Relaxed structures: Im-3m Na(100) on Fm-3m NdTe(100)

9 cells of Na(100) on 8 of NdTe(100), with [010] along [001]; the film is strained by +1.0% and +1.0% in the plane and −0.8% along its normal. The learned potential PET-MAD placed the film on the substrate, for up to three pairs of terminations. DFT then relaxed up to 6 Å on each side of the interface, with the rest of the substrate held and the rest of the film rigid, and the same atoms of each slab alone.

The interface (Na54Nd32Te32), relaxed in r2SCAN+rVV10:
118
Lattice="8.9645 8.9645 0 -8.9645 8.9645 0 0 0 36" pbc="T T F"
Te -4.478 4.481 6.501
Te 0.004 4.481 6.501
Te -8.961 8.964 6.501
Te -4.478 8.964 6.501
Te 0.004 8.964 6.501
Te 4.486 8.964 6.501
Te -4.478 13.446 6.501
Te 0.004 13.446 6.501
Nd -2.237 2.242 6.955
Nd -6.719 6.724 6.955
Nd -2.237 6.724 6.955
Nd 2.246 6.724 6.955
Nd -6.719 11.206 6.955
Nd -2.237 11.206 6.955
Nd 2.246 11.206 6.955
Nd -2.237 15.689 6.955
Nd 0 4.479 9.868
Nd -4.482 8.961 9.868
Nd 0 8.961 9.868
Nd 4.482 8.961 9.868
Nd -4.482 13.443 9.868
Nd 0 13.443 9.868
Nd 4.482 13.443 9.868
Nd 0 17.925 9.868
Te -2.24 6.72 10.049
Te 2.242 6.72 10.049
Te -6.722 11.202 10.049
Te -2.24 11.202 10.049
Te 2.242 11.202 10.049
Te 6.725 11.202 10.049
Te -2.24 15.685 10.049
Te 2.242 15.685 10.049
Te -0.006 0.006 13.027
Te -4.496 4.498 13.008
Te 0.017 4.478 13.007
Te 4.469 4.478 13.007
Te -4.473 8.97 13.027
Te -0.033 8.971 12.986
Te 4.518 8.97 12.986
Te 0.018 13.462 13.007
Nd 2.243 6.743 13.387
Nd 2.243 11.197 13.394
Nd -2.231 2.268 13.504
Nd -2.248 6.709 13.503
Nd -2.248 11.232 13.504
Nd -2.229 15.674 13.503
Nd -6.722 6.75 13.555
Nd -6.721 11.191 13.554
Nd 0.042 8.975 16.034
Nd 4.445 8.975 16.035
Nd -4.435 4.463 16.077
Nd -0.041 4.52 16.076
Nd -8.935 8.973 16.113
Nd -4.507 8.974 16.113
Nd -0.042 13.428 16.077
Nd -4.436 13.484 16.076
Te 2.244 6.738 16.594
Te 2.243 11.211 16.604
Te -2.232 6.768 16.737
Te 6.719 6.768 16.737
Te -2.233 11.181 16.739
Te 6.721 11.181 16.739
Te 2.243 2.3 16.794
Te 2.244 15.647 16.796
Na -1.639 8.981 19.232
Na 6.13 8.98 19.23
Na -0.303 2.577 19.288
Na 2.244 5.348 19.31
Na -4.166 6.421 19.29
Na -6.721 8.978 19.339
Na -4.171 11.543 19.29
Na 2.241 12.647 19.301
Na -0.312 15.384 19.291
Na 2.245 8.997 20.166
Na -0.817 5.87 21.001
Na 5.303 5.872 21.004
Na -0.817 12.095 21
Na 5.304 12.095 20.993
Na -3.965 8.985 21.723
Na 8.452 8.985 21.724
Na 2.244 2.922 21.77
Na 2.244 15.056 21.774
Na -0.599 8.984 23.059
Na 5.086 8.986 23.059
Na 2.242 6.197 23.153
Na 2.244 11.779 23.151
Na -0.854 3.088 23.365
Na -3.624 5.917 23.364
Na -3.625 12.052 23.366
Na -0.853 14.882 23.365
Na -6.721 8.989 23.667
Na 2.243 3.009 25.38
Na -0.745 5.997 25.38
Na 5.231 5.997 25.38
Na -3.733 8.985 25.38
Na 2.243 8.985 25.38
Na 8.219 8.985 25.38
Na -0.745 11.973 25.38
Na 5.231 11.973 25.38
Na 2.243 14.962 25.38
Na -0.757 2.994 27.444
Na -3.745 5.982 27.444
Na 2.231 5.982 27.444
Na -6.734 8.97 27.444
Na -0.757 8.97 27.444
Na 5.219 8.97 27.444
Na -3.745 11.959 27.444
Na 2.231 11.959 27.444
Na -0.757 14.947 27.444
Na 2.231 2.998 29.516
Na -0.757 5.986 29.516
Na 5.219 5.986 29.516
Na -3.745 8.975 29.516
Na 2.231 8.975 29.516
Na 8.207 8.975 29.516
Na -0.757 11.963 29.516
Na 5.219 11.963 29.516
Na 2.231 14.951 29.516

The strained slab of Im-3m Na(100) alone (Na54), relaxed in r2SCAN+rVV10:
54
Lattice="8.9645 8.9645 0 -8.9645 8.9645 0 0 0 24" pbc="T T F"
Na -0.743 3.01 6.82
Na -3.731 5.998 6.82
Na 2.246 5.998 6.82
Na -6.719 8.986 6.82
Na -0.743 8.986 6.82
Na 5.234 8.986 6.82
Na -3.731 11.974 6.82
Na 2.246 11.974 6.82
Na -0.743 14.963 6.82
Na 2.242 3.011 8.946
Na -0.746 5.999 8.946
Na 5.231 5.999 8.946
Na -3.734 8.987 8.946
Na 2.242 8.987 8.946
Na 8.219 8.987 8.946
Na -0.746 11.976 8.946
Na 5.231 11.976 8.946
Na 2.242 14.964 8.946
Na -0.746 3.01 10.983
Na -3.734 5.998 10.983
Na 2.243 5.998 10.983
Na -6.722 8.986 10.983
Na -0.746 8.986 10.983
Na 5.231 8.986 10.983
Na -3.734 11.974 10.983
Na 2.243 11.974 10.983
Na -0.746 14.962 10.983
Na 2.244 3.01 13.043
Na -0.744 5.998 13.043
Na 5.232 5.998 13.043
Na -3.732 8.986 13.043
Na 2.244 8.986 13.043
Na 8.22 8.987 13.043
Na -0.744 11.975 13.043
Na 5.232 11.975 13.043
Na 2.244 14.963 13.043
Na -0.756 2.995 15.108
Na -3.744 5.984 15.108
Na 2.232 5.984 15.108
Na -6.733 8.972 15.108
Na -0.756 8.972 15.108
Na 5.22 8.972 15.108
Na -3.744 11.96 15.108
Na 2.232 11.96 15.108
Na -0.756 14.948 15.108
Na 2.232 2.999 17.18
Na -0.756 5.988 17.18
Na 5.22 5.988 17.18
Na -3.744 8.976 17.18
Na 2.232 8.976 17.18
Na 8.208 8.976 17.18
Na -0.756 11.964 17.18
Na 5.22 11.964 17.18
Na 2.232 14.952 17.18
